Relaxed structures from a DFT study of these cases:
- an N dangling bond (backed by three Ga) with added F near the interface of Al2O3 on GaN(0001)
- an N dangling bond (backed by three Ga) near the interface of Al2O3 on GaN(0001)

They can include metastable forms and reference structures, such as a clean host or a free molecule. Learned potentials proposed many of the starting structures, and made any amorphous part.

A periodic cell (Al52FGa75H4N75O79, charge +1), relaxed in r2SCAN:
286
Lattice="11.4785 0 0 -0.4415 11.47 0 -0.3313 -0.3754 23.6772" pbc="T T T"
N 10.964 4.752 0.041
N 8.731 2.468 0.101
N 2.52 4.001 0.062
N 6.916 8.554 0.119
N 6.528 0.173 0.225
N 0.335 1.682 0.178
N 4.747 6.258 0.161
N 1.722 7.027 0.164
N 3.886 9.361 0.175
N 9.144 10.929 0.241
N 10.032 7.834 0.36
Ga 5.147 1.486 0.664
Ga 2.155 2.197 0.69
Ga 10.476 2.997 0.748
Ga 7.327 3.725 0.662
Ga 4.3 4.463 0.742
Ga 9.539 5.878 0.668
Ga 0.46 8.381 0.667
Ga 2.547 10.643 0.731
Ga 8.283 0.752 0.839
Ga 1.212 5.233 0.767
Ga 6.544 6.744 0.755
Ga 3.49 7.565 0.81
Ga 8.588 9.175 0.791
Ga 5.636 9.837 0.817
Ga 10.961 11.339 0.774
N 9.58 5.941 2.602
Ga 10.055 7.799 2.586
N 0.425 8.352 2.588
N 5.178 1.44 2.657
N 2.103 2.206 2.665
N 10.499 2.971 2.709
N 7.383 3.727 2.667
N 4.294 4.49 2.708
N 1.205 5.275 2.723
N 6.529 6.784 2.719
N 3.431 7.559 2.748
N 8.689 9.116 2.728
N 2.534 10.626 2.7
N 10.949 11.365 2.722
N 8.283 0.69 2.768
N 5.642 9.851 2.755
Ga 3.423 0.94 3.335
Ga 0.348 1.694 3.348
Ga 5.628 3.214 3.325
Ga 7.843 5.498 3.339
Ga 6.501 0.185 3.36
Ga 8.721 2.486 3.359
Ga 2.531 3.984 3.351
Ga 10.921 4.759 3.37
Ga 4.757 6.269 3.351
Ga 1.653 7.057 3.374
Ga 6.951 8.561 3.388
Ga 3.86 9.356 3.364
Ga 0.786 10.092 3.371
Ga 9.178 10.883 3.38
F 10.477 7.498 4.454
N 6.514 0.177 5.312
N 3.415 0.936 5.296
N 0.342 1.679 5.31
N 8.736 2.47 5.321
N 5.633 3.221 5.288
N 2.522 3.991 5.314
N 10.921 4.755 5.342
N 7.858 5.516 5.306
N 4.763 6.285 5.307
N 1.65 7.057 5.343
N 6.963 8.583 5.335
N 3.858 9.352 5.319
N 0.771 10.079 5.334
N 9.18 10.875 5.333
Ga 5.18 1.443 5.946
Ga 4.305 4.495 5.926
N 10.059 7.794 5.879
Ga 11.39 -0.095 5.997
Ga 8.28 0.688 5.962
Ga 2.097 2.202 5.973
Ga 10.509 2.947 5.98
Ga 7.39 3.725 5.952
Ga 1.211 5.266 5.997
Ga 6.532 6.788 5.958
Ga 3.439 7.557 5.953
Ga 8.662 9.164 6.037
Ga 5.619 9.869 5.959
Ga 2.543 10.634 5.97
Ga 9.563 5.888 6.122
Ga 0.474 8.362 6.158
N 8.297 0.657 7.915
N 5.175 1.44 7.89
N 2.094 2.192 7.933
N 10.52 2.939 7.942
N 7.411 3.729 7.904
N 4.313 4.503 7.869
N 6.549 6.802 7.901
N 3.43 7.563 7.903
N 5.636 9.87 7.906
N 2.531 10.621 7.92
N -0.072 -0.113 7.953
N 1.212 5.256 7.971
N 9.596 5.974 8.031
N 8.764 9.081 7.968
N 0.386 8.313 8.064
Ga 5.63 3.22 8.509
Ga 2.572 3.969 8.546
Ga 4.772 6.291 8.496
Ga 6.968 8.601 8.549
Ga 3.863 9.357 8.546
Ga 6.512 0.195 8.561
Ga 3.425 0.924 8.584
Ga 0.348 1.657 8.634
Ga 8.737 2.442 8.551
Ga 10.92 4.714 8.636
Ga 7.817 5.504 8.617
Ga 1.706 7.031 8.636
Ga 10.074 7.769 8.645
Ga 9.2 10.88 8.611
Ga 0.804 10.101 8.675
N 5.631 3.243 10.434
N 4.785 6.316 10.417
N 6.485 0.249 10.507
N 3.4 0.914 10.536
N 8.743 2.443 10.487
N 2.606 3.966 10.504
N 6.986 8.658 10.472
N 3.854 9.372 10.482
N 9.219 10.882 10.549
N 0.342 1.624 10.626
N 10.886 4.727 10.594
N 7.805 5.521 10.563
N 1.71 7.015 10.603
N 10.069 7.745 10.58
N 0.803 10.021 10.62
Ga 1.236 5.2 11.034
Ga 7.39 3.701 11.067
Ga 4.381 4.55 11.072
Ga 6.507 6.861 11.107
Ga 3.502 7.587 11.104
Ga 8.771 9.106 11.124
Ga 5.63 9.924 11.073
Ga 8.275 0.663 11.195
Ga 5.138 1.516 11.178
Ga 2.122 2.2 11.193
Ga 10.476 2.911 11.167
Ga 2.545 10.606 11.229
Ga 9.536 6.006 11.306
Ga 0.345 8.23 11.282
Ga -0.51 11.271 11.334
H 8.299 0.603 12.727
O 7.319 3.342 12.882
O 4.804 4.787 12.908
O 1.116 5.017 12.857
O 6.595 7.39 12.862
O 3.913 7.523 12.897
O 9.079 8.971 12.948
O 5.337 10.018 12.884
O 4.75 1.954 12.954
O 1.834 2.432 13.023
O 10.403 2.993 13.101
O -0.251 10.72 13.127
O 2.558 10.821 13.102
O 9.041 6.129 13.155
O 0.225 7.846 13.175
Al 8.154 7.675 13.692
Al 5.611 3.311 13.751
Al 0.531 3.573 13.795
Al 5.31 8.409 13.82
Al 8.733 2.905 13.905
Al 4.064 6.074 13.911
Al 0.856 6.379 13.947
Al 4.163 10.918 13.954
Al 10.576 9.207 14.097
Al 1.143 11.116 14.338
Al 2.889 2.379 14.471
O 2.46 6.196 14.736
O 8.668 1.332 14.762
O -0.269 5.243 14.846
Al 9.359 5.737 14.929
O 6.969 8.635 14.869
O 5.557 0.49 15.009
O 4.132 3.602 14.981
O 4.271 9.442 14.981
O 5.087 6.862 15.086
O 9.633 7.63 15.118
O 3.084 0.727 15.198
O 0.455 0.765 15.23
O 6.66 2.988 15.23
O 8.97 4.032 15.193
O 0.709 9.58 15.233
O 9.451 10.267 15.244
O 1.406 3.131 15.331
Al 10.174 0.525 15.386
Al 7.04 1.187 15.597
O 7.547 5.966 15.69
Al 7.963 9.661 15.95
Al 6.504 7.337 16.143
Al 7.45 4.241 16.29
Al 4.515 0.861 16.496
Al 2.483 6.537 16.465
Al 0.66 2.034 16.635
Al -0.095 5.168 16.641
O 7.248 11.106 16.57
Al 4.321 3.974 16.71
Al 4.103 9.197 16.67
O 10.343 1.564 16.807
O 0.767 6.681 16.782
O 2.655 8.234 16.853
Al 0.961 8.958 16.868
O 9.772 5.842 16.99
Al 9.591 7.621 17.031
O 7.959 8.302 17.107
O 6.153 1.468 17.211
O 3.806 2.377 17.267
O 5.898 4.538 17.357
O 3.189 5.223 17.396
O 5.344 8.082 17.363
O 10.737 8.904 17.436
O 0.122 3.671 17.511
O 3.997 10.783 17.471
O 8.491 3.852 17.78
Al 9.502 2.467 18.025
Al 7.124 0.373 18.081
O 1.514 1.436 18.137
O 1.533 9.829 18.444
O 8.487 1.181 18.748
Al 9.056 5.375 18.713
Al 3.29 2.321 18.955
O 9.676 7.215 19.026
Al 5.058 7.684 19.063
Al 10.273 9.34 19.097
Al 1.541 -0.025 19.166
Al 5.868 4.642 19.183
O 5.909 10.796 19.261
O -0.631 11.053 19.274
Al 0.329 3.475 19.359
O 2.155 3.69 19.369
Al 2.902 5.341 19.361
O 4.62 6.017 19.402
O 1.627 6.653 19.43
O 3.74 8.824 19.433
O 8.691 10.136 19.394
Al 4.096 10.662 19.366
O 10.549 2.231 19.46
O 10.681 4.955 19.534
O 3.395 0.602 19.59
Al 1.932 8.458 19.632
Al 9.87 0.531 19.669
O 4.811 3.258 19.655
O 7.508 5.226 19.698
Al -0.229 6.694 19.852
O 6.492 8.088 19.937
Al 7.113 9.68 19.854
O 0.091 8.533 20.084
O 1.575 -0.271 21.104
O 6.718 2.073 21.34
O 0.539 3.589 21.287
O 3.011 5.163 21.3
O 3.973 10.628 21.328
O 9.33 0.658 21.397
O 3.404 2.287 21.543
Al 5.226 2.932 21.528
O 5.773 4.768 21.506
O 2.026 8.649 21.453
O 8.933 3.86 21.554
Al 7.569 5.13 21.615
O 10.776 6.348 21.594
O 7.227 9.76 21.629
Al 3.156 0.462 21.658
O 8.011 6.923 21.742
O 4.808 7.637 21.728
Al 0.468 9.61 21.719
Al 2.231 3.64 21.84
Al 10.6 4.511 21.814
O 10.009 9.257 21.768
Al 8.333 2.142 21.888
Al 6.607 8.068 21.86
Al 4.457 5.894 21.974
Al 3.649 9.003 21.992
Al 8.754 10.497 22.095
Al 9.606 7.535 22.176
H -0.013 1.293 22.834
H 1.447 6.63 22.823
H 6.23 -0.231 22.88
N 3.086 0.517 23.639
N 5.245 2.861 23.642
N 7.479 5.102 23.659
N 0.473 9.755 23.652

A periodic cell (Al52FGa75H4N75O79, net moment 1 μB), relaxed in r2SCAN:
286
Lattice="11.4785 0 0 -0.4415 11.47 0 -0.3313 -0.3754 23.6772" pbc="T T T"
N 7.856 5.491 0.023
N 8.741 2.458 0.102
N 2.529 3.991 0.074
N 10.959 4.775 0.105
N 6.916 8.545 0.09
N 6.541 0.169 0.226
N 0.338 1.681 0.188
N 4.755 6.254 0.156
N 1.728 7.019 0.155
N 3.894 9.36 0.177
N 9.155 10.913 0.23
N 10.044 7.836 0.285
Ga 5.161 1.48 0.673
Ga 2.16 2.184 0.703
Ga 7.354 3.731 0.672
Ga 4.314 4.461 0.747
Ga 0.425 8.349 0.675
Ga 2.542 10.629 0.741
Ga 8.302 0.733 0.849
Ga 10.477 2.998 0.766
Ga 1.232 5.231 0.785
Ga 9.572 5.973 0.754
Ga 6.553 6.747 0.756
Ga 3.493 7.563 0.806
Ga 8.619 9.127 0.762
Ga 5.652 9.829 0.818
Ga 10.962 11.327 0.788
N 0.468 8.302 2.576
N 8.62 9.113 2.648
N 5.186 1.441 2.661
N 2.11 2.193 2.672
N 10.503 2.973 2.718
N 7.404 3.733 2.672
N 4.307 4.483 2.709
N 1.232 5.251 2.728
N 9.621 6.024 2.738
N 6.529 6.778 2.718
N 3.453 7.554 2.743
N 2.532 10.62 2.704
N 10.948 11.356 2.729
N 8.293 0.686 2.776
N 5.633 9.856 2.754
Ga 10.083 7.873 2.898
Ga 3.431 0.926 3.343
Ga 5.643 3.212 3.33
Ga 6.511 0.183 3.366
Ga 0.35 1.677 3.352
Ga 8.728 2.476 3.373
Ga 2.55 3.965 3.358
Ga 10.952 4.747 3.385
Ga 7.841 5.505 3.359
Ga 4.766 6.265 3.355
Ga 1.684 7.034 3.361
Ga 6.942 8.564 3.382
Ga 3.859 9.357 3.367
Ga 0.778 10.067 3.407
Ga 9.175 10.838 3.412
F 10.407 9.083 4.296
N 6.513 0.185 5.319
N 3.432 0.946 5.303
N 0.35 1.676 5.314
N 8.734 2.478 5.331
N 5.636 3.224 5.291
N 2.534 3.987 5.319
N 10.946 4.719 5.338
N 7.834 5.5 5.31
N 4.762 6.292 5.31
N 1.648 7.051 5.322
N 6.989 8.588 5.334
N 3.881 9.354 5.323
N 0.85 10.118 5.382
N 9.147 10.913 5.383
Ga 4.312 4.501 5.927
Ga 3.43 7.569 5.946
N 10.038 7.711 5.913
Ga 8.273 0.7 5.984
Ga 5.185 1.45 5.951
Ga 2.103 2.198 5.973
Ga 10.513 2.932 5.982
Ga 7.389 3.726 5.957
Ga 1.22 5.267 5.989
Ga 9.579 5.889 6.027
Ga 6.537 6.801 5.954
Ga 5.645 9.868 5.958
Ga 2.578 10.644 5.995
Ga -0.525 11.366 5.995
Ga 0.391 8.345 6.066
Ga 8.722 9.129 6.056
N 8.283 0.683 7.939
N 5.175 1.454 7.9
N 2.096 2.2 7.937
N 10.519 2.945 7.947
N 7.407 3.741 7.909
N 4.313 4.513 7.872
N 6.544 6.819 7.9
N 3.428 7.573 7.899
N 5.632 9.883 7.911
N 2.547 10.637 7.945
N -0.075 -0.101 7.961
N 1.216 5.264 7.964
N 9.598 5.981 7.981
N 0.382 8.323 8.019
N 8.743 9.118 8.006
Ga 5.63 3.233 8.513
Ga 2.571 3.979 8.543
Ga 4.769 6.302 8.49
Ga 3.866 9.363 8.549
Ga 6.506 0.206 8.569
Ga 3.427 0.938 8.594
Ga 0.351 1.664 8.634
Ga 8.734 2.46 8.556
Ga 10.918 4.73 8.608
Ga 7.823 5.523 8.588
Ga 1.693 7.051 8.608
Ga 10.068 7.789 8.59
Ga 6.964 8.62 8.55
Ga 0.803 10.099 8.644
Ga 9.191 10.903 8.613
N 5.629 3.255 10.44
N 4.779 6.324 10.414
N 6.478 0.254 10.518
N 3.398 0.929 10.549
N 8.739 2.458 10.495
N 2.601 3.976 10.505
N 7.806 5.534 10.543
N 6.978 8.666 10.477
N 3.852 9.375 10.491
N 0.345 1.637 10.631
N 10.881 4.74 10.577
N 1.703 7.025 10.587
N 10.068 7.753 10.552
N 0.802 10.029 10.604
N 9.213 10.9 10.558
Ga 1.23 5.214 11.021
Ga 7.388 3.72 11.063
Ga 4.375 4.561 11.071
Ga 6.503 6.868 11.092
Ga 3.492 7.589 11.101
Ga 8.772 9.113 11.1
Ga 5.628 9.927 11.077
Ga 8.27 0.677 11.196
Ga 5.138 1.527 11.185
Ga 2.121 2.215 11.203
Ga 10.476 2.925 11.155
Ga 2.54 10.615 11.218
Ga 9.535 6.022 11.282
Ga 0.339 8.24 11.259
Ga -0.512 11.278 11.316
H 8.272 0.633 12.73
O 7.314 3.37 12.885
O 4.778 4.792 12.912
O 1.113 5.028 12.85
O 6.581 7.38 12.855
O 3.883 7.511 12.901
O 9.072 8.968 12.932
O 5.335 9.998 12.891
O 4.764 1.964 12.959
O 1.833 2.452 13.041
O 10.399 3.002 13.093
O 9.034 6.134 13.141
O -0.253 10.717 13.109
O 2.559 10.839 13.101
O 0.223 7.859 13.171
Al 5.604 3.327 13.748
Al 8.142 7.676 13.671
Al 0.517 3.588 13.796
Al 5.295 8.383 13.817
Al 8.73 2.906 13.89
Al 4.026 6.066 13.926
Al 0.838 6.384 13.941
Al 4.164 10.891 13.95
Al 10.569 9.207 14.074
Al 1.134 11.146 14.309
Al 2.865 2.406 14.504
O 8.655 1.337 14.759
O -0.29 5.24 14.831
O 2.425 6.208 14.766
Al 9.341 5.739 14.916
O 6.963 8.626 14.862
O 5.535 0.476 15.008
O 4.118 3.626 14.991
O 4.247 9.42 14.982
O 5.079 6.855 15.073
O 9.645 7.629 15.107
O 0.422 0.792 15.174
O 3.048 0.754 15.219
O 6.645 2.985 15.231
O 8.974 4.021 15.188
O 0.714 9.633 15.234
O 9.442 10.251 15.226
Al 10.149 0.507 15.369
O 1.375 3.15 15.355
Al 7.022 1.18 15.59
O 7.53 5.949 15.656
Al 7.957 9.647 15.947
Al 6.499 7.322 16.131
Al 7.457 4.228 16.289
Al 4.498 0.85 16.497
Al 2.418 6.502 16.511
Al 0.635 1.984 16.626
Al -0.158 5.078 16.632
O 7.248 11.1 16.559
Al 4.34 3.977 16.721
Al 4.068 9.165 16.671
O 10.333 1.449 16.84
O 0.742 6.512 16.906
O 2.585 8.224 16.855
Al 0.974 9.108 16.889
O 9.73 5.832 16.964
Al 9.617 7.617 17.02
O 7.968 8.28 17.091
O 6.143 1.45 17.206
O 3.813 2.381 17.271
O 5.918 4.535 17.366
O 3.223 5.223 17.414
O 5.327 8.06 17.351
O 10.765 8.909 17.433
O -0.007 3.565 17.501
O 3.976 10.764 17.456
O 8.5 3.829 17.772
Al 9.561 2.472 18.016
Al 7.142 0.38 18.077
O 1.51 1.405 18.112
O 1.554 9.869 18.466
O 8.492 1.203 18.747
Al 9.058 5.368 18.695
Al 3.301 2.327 18.96
O 9.692 7.229 19.006
Al 5.06 7.677 19.061
Al 10.265 9.312 19.112
Al 1.531 -0.008 19.198
Al 5.888 4.639 19.193
O 5.904 10.802 19.245
O 2.135 3.681 19.341
O 8.677 10.134 19.341
O -0.632 11.028 19.304
Al 0.313 3.474 19.375
O 10.706 4.964 19.449
Al 2.923 5.323 19.369
O 4.642 6.01 19.418
O 3.744 8.823 19.407
Al 4.09 10.663 19.353
O 10.563 2.208 19.491
O 1.673 6.647 19.458
O 3.4 0.614 19.591
Al 1.944 8.454 19.633
Al 9.862 0.517 19.66
O 4.807 3.271 19.664
O 7.53 5.212 19.7
Al -0.196 6.674 19.809
Al 7.109 9.686 19.841
O 6.496 8.092 19.919
O 0.114 8.511 20.063
O 1.58 -0.258 21.117
O 6.731 2.087 21.335
O 0.538 3.621 21.302
O 3.036 5.133 21.298
O 3.977 10.625 21.318
O 9.321 0.645 21.388
O 2.035 8.666 21.449
O 3.408 2.287 21.547
Al 5.238 2.938 21.548
O 5.801 4.77 21.522
O 8.959 3.86 21.57
Al 7.596 5.129 21.635
O 10.779 6.322 21.55
O 7.235 9.757 21.611
Al 3.167 0.461 21.672
O 8.011 6.919 21.714
O 4.804 7.636 21.707
O 10.014 9.26 21.711
Al 0.474 9.612 21.726
Al 6.609 8.065 21.847
Al 8.345 2.136 21.891
Al 2.234 3.636 21.864
Al 10.608 4.517 21.895
Al 4.471 5.892 21.972
Al 3.656 9.006 22.001
Al 9.618 7.527 22.123
Al 8.759 10.491 22.096
H -0.013 1.287 22.843
H 1.455 6.613 22.815
H 6.246 -0.233 22.882
N 3.096 0.509 23.646
N 5.263 2.861 23.645
N 0.47 9.738 23.655

A periodic cell (Al52FGa75H4N75O79, charge -1), relaxed in r2SCAN:
286
Lattice="11.4785 0 0 -0.4415 11.47 0 -0.3313 -0.3754 23.6772" pbc="T T T"
N 7.86 5.5 0.028
N 0.798 10.092 0.034
N 8.742 2.456 0.1
N 2.526 4.007 0.059
N 10.937 4.782 0.095
N 4.753 6.269 0.141
N 6.966 8.557 0.147
N 6.548 0.176 0.228
N 0.34 1.689 0.191
N 1.685 7.068 0.221
N 3.916 9.391 0.164
N 10.05 7.835 0.289
N 9.16 10.889 0.287
Ga 5.166 1.486 0.672
Ga 2.161 2.206 0.712
Ga 7.359 3.74 0.672
Ga 4.326 4.462 0.724
Ga 2.55 10.636 0.747
Ga 10.476 3.01 0.769
Ga 1.21 5.245 0.774
Ga 9.575 6.005 0.804
Ga 6.55 6.751 0.776
Ga 3.486 7.591 0.791
Ga 0.352 8.355 0.84
Ga 5.674 9.833 0.829
Ga 10.973 11.34 0.807
Ga 8.305 0.735 0.856
Ga 8.688 9.082 0.893
N 4.365 4.439 2.64
N 5.194 1.429 2.659
N 2.113 2.205 2.674
N 10.497 2.961 2.718
N 7.415 3.727 2.669
N 1.153 5.248 2.675
N 6.534 6.791 2.729
N 3.457 7.642 2.689
N 2.538 10.643 2.707
N 10.956 11.378 2.745
N 8.294 0.693 2.78
N 9.597 6.023 2.751
N 0.353 8.339 2.769
N 8.726 9.094 2.812
N 5.666 9.865 2.762
Ga 3.432 0.949 3.349
Ga 5.654 3.207 3.317
Ga 6.515 0.185 3.372
Ga 0.361 1.704 3.365
Ga 8.733 2.484 3.375
Ga 2.555 4.005 3.366
Ga 10.928 4.748 3.371
Ga 7.833 5.504 3.367
Ga 4.742 6.273 3.367
Ga 1.69 7.032 3.402
Ga 10.065 7.805 3.398
Ga 6.957 8.565 3.413
Ga 3.875 9.377 3.357
Ga 0.8 10.113 3.409
Ga 9.184 10.886 3.403
F 3.002 5.761 4.151
N 6.519 0.183 5.324
N 3.428 0.912 5.312
N 0.336 1.683 5.326
N 8.742 2.473 5.334
N 5.648 3.224 5.289
N 10.953 4.749 5.336
N 7.876 5.516 5.322
N 3.87 9.35 5.319
N 2.521 3.877 5.397
N 4.871 6.319 5.388
N 1.595 7.112 5.414
N 10.048 7.819 5.351
N 6.98 8.604 5.357
N 0.775 10.123 5.357
N 9.181 10.888 5.353
Ga 5.182 1.452 5.947
Ga 4.31 4.51 5.921
Ga 3.436 7.548 5.946
Ga 11.383 -0.078 5.999
Ga 8.286 0.686 5.965
Ga 2.094 2.148 6.013
Ga 10.516 2.969 5.979
Ga 7.406 3.744 5.951
Ga 1.247 5.261 5.98
Ga 9.633 6.024 5.967
Ga 6.588 6.81 5.99
Ga 0.314 8.354 6.025
Ga 8.743 9.103 5.981
Ga 5.631 9.866 5.96
Ga 2.548 10.611 5.976
N 8.293 0.671 7.923
N 5.174 1.45 7.902
N 10.521 2.953 7.949
N 7.417 3.742 7.909
N 4.319 4.509 7.883
N 9.617 6.023 7.926
N 6.569 6.821 7.937
N 3.431 7.573 7.914
N 8.766 9.097 7.938
N 5.633 9.882 7.915
N 2.534 10.622 7.934
N -0.078 -0.093 7.962
N 2.092 2.176 7.977
N 1.221 5.258 7.974
N 0.334 8.328 7.982
Ga 8.739 2.455 8.542
Ga 5.635 3.235 8.506
Ga 2.574 3.971 8.535
Ga 4.779 6.301 8.482
Ga 6.983 8.625 8.53
Ga 3.864 9.358 8.543
Ga 6.51 0.204 8.556
Ga 3.428 0.921 8.597
Ga 0.344 1.667 8.645
Ga 10.913 4.749 8.581
Ga 7.857 5.526 8.57
Ga 1.677 7.059 8.569
Ga 10.061 7.79 8.601
Ga 0.79 10.091 8.629
Ga 9.194 10.883 8.585
N 5.634 3.254 10.439
N 4.785 6.322 10.415
N 6.488 0.252 10.509
N 8.74 2.454 10.485
N 2.603 3.974 10.509
N 7.82 5.531 10.536
N 6.991 8.672 10.464
N 3.855 9.377 10.491
N 9.218 10.889 10.536
N 3.404 0.923 10.556
N 0.343 1.637 10.644
N 10.877 4.744 10.564
N 1.698 7.032 10.568
N 10.067 7.754 10.558
N 0.804 10.026 10.596
Ga 1.229 5.217 11
Ga 10.474 2.931 11.146
Ga 7.393 3.719 11.054
Ga 4.378 4.56 11.065
Ga 6.514 6.87 11.07
Ga 3.491 7.585 11.085
Ga 8.774 9.114 11.102
Ga 5.633 9.926 11.064
Ga 8.28 0.672 11.18
Ga 5.149 1.524 11.176
Ga 2.125 2.215 11.205
Ga 2.542 10.612 11.218
Ga 9.539 6.019 11.283
Ga 0.342 8.239 11.254
Ga -0.511 11.275 11.307
H 8.309 0.622 12.714
O 1.102 5.032 12.837
O 6.584 7.382 12.84
O 7.316 3.376 12.883
O 4.769 4.781 12.917
O 3.881 7.51 12.893
O 9.072 8.969 12.934
O 5.342 9.998 12.884
O 4.794 1.941 12.955
O 1.837 2.458 13.05
O 10.393 3.006 13.088
O 9.034 6.134 13.145
O -0.251 10.711 13.103
O 2.56 10.841 13.107
O 0.225 7.861 13.172
Al 5.603 3.318 13.746
Al 8.14 7.674 13.666
Al 0.51 3.594 13.789
Al 5.297 8.38 13.807
Al 8.727 2.907 13.887
Al 4.025 6.068 13.919
Al 0.836 6.382 13.935
Al 4.174 10.89 13.94
Al 10.569 9.205 14.074
Al 1.131 11.152 14.308
Al 2.842 2.413 14.531
O 8.643 1.335 14.752
O -0.292 5.24 14.827
O 2.423 6.204 14.762
Al 9.339 5.739 14.921
O 6.964 8.621 14.858
O 5.524 0.473 15.019
O 4.116 3.61 15.002
O 4.253 9.418 14.976
O 5.08 6.855 15.066
O 9.65 7.63 15.11
O 0.407 0.8 15.16
O 3.029 0.763 15.236
O 6.642 2.983 15.234
O 8.974 4.019 15.189
O 0.714 9.643 15.24
O 9.44 10.249 15.223
Al 10.137 0.506 15.362
O 1.354 3.159 15.363
Al 7.014 1.179 15.594
O 7.526 5.944 15.656
Al 7.957 9.642 15.947
Al 6.498 7.319 16.129
Al 7.458 4.224 16.296
Al 4.487 0.849 16.506
Al 2.417 6.497 16.51
Al 0.618 1.973 16.628
Al -0.162 5.061 16.629
O 7.246 11.096 16.558
Al 4.347 3.971 16.732
Al 4.068 9.161 16.665
O 10.317 1.436 16.838
O 2.58 8.223 16.845
O 0.746 6.487 16.912
Al 0.978 9.12 16.895
O 9.728 5.828 16.956
Al 9.623 7.615 17.025
O 7.969 8.273 17.085
O 6.142 1.445 17.211
O 3.812 2.379 17.291
O 5.923 4.532 17.377
O 3.234 5.226 17.413
O 5.326 8.059 17.351
O 10.771 8.909 17.436
O -0.03 3.548 17.503
O 3.974 10.758 17.457
O 8.503 3.822 17.775
Al 9.566 2.465 18.024
Al 7.145 0.374 18.081
O 1.487 1.386 18.101
O 1.557 9.866 18.475
Al 9.061 5.366 18.694
O 8.495 1.194 18.756
Al 3.324 2.338 18.992
O 9.699 7.23 18.995
Al 5.073 7.686 19.069
Al 10.267 9.307 19.121
Al 1.529 -0.009 19.204
Al 5.897 4.651 19.212
O 5.904 10.8 19.249
O 2.134 3.683 19.328
O 8.676 10.127 19.34
O -0.632 11.022 19.314
Al 0.311 3.471 19.38
O 10.71 4.966 19.435
Al 2.926 5.328 19.37
O 4.647 6.021 19.42
O 3.745 8.822 19.416
Al 4.087 10.664 19.358
O 10.564 2.199 19.503
O 1.676 6.651 19.457
O 3.388 0.611 19.581
Al 1.941 8.455 19.649
Al 9.86 0.504 19.678
O 4.818 3.277 19.668
O 7.541 5.226 19.698
Al -0.194 6.672 19.811
O 6.505 8.101 19.931
Al 7.112 9.695 19.866
O 0.115 8.505 20.074
O 1.579 -0.27 21.135
O 6.74 2.079 21.31
O 0.537 3.632 21.294
O 3.047 5.135 21.286
O 3.977 10.638 21.308
O 9.324 0.628 21.408
O 3.398 2.289 21.521
O 5.812 4.777 21.505
O 10.778 6.32 21.545
O 2.043 8.666 21.463
Al 5.253 2.934 21.559
O 8.956 3.857 21.558
O 7.244 9.765 21.633
Al 3.16 0.466 21.685
Al 7.606 5.139 21.655
O 8.025 6.929 21.72
O 4.832 7.653 21.724
O 10.025 9.267 21.731
Al 0.478 9.602 21.771
Al 8.346 2.133 21.893
Al 2.233 3.647 21.863
Al 10.6 4.518 21.904
Al 6.634 8.075 21.894
Al 4.48 5.902 21.967
Al 3.67 9.02 22
Al 9.633 7.529 22.145
Al 8.767 10.481 22.15
H -0.01 1.291 22.847
H 6.255 -0.228 22.885
H 1.34 6.729 22.879
N 3.094 0.522 23.647
N 5.274 2.855 23.608
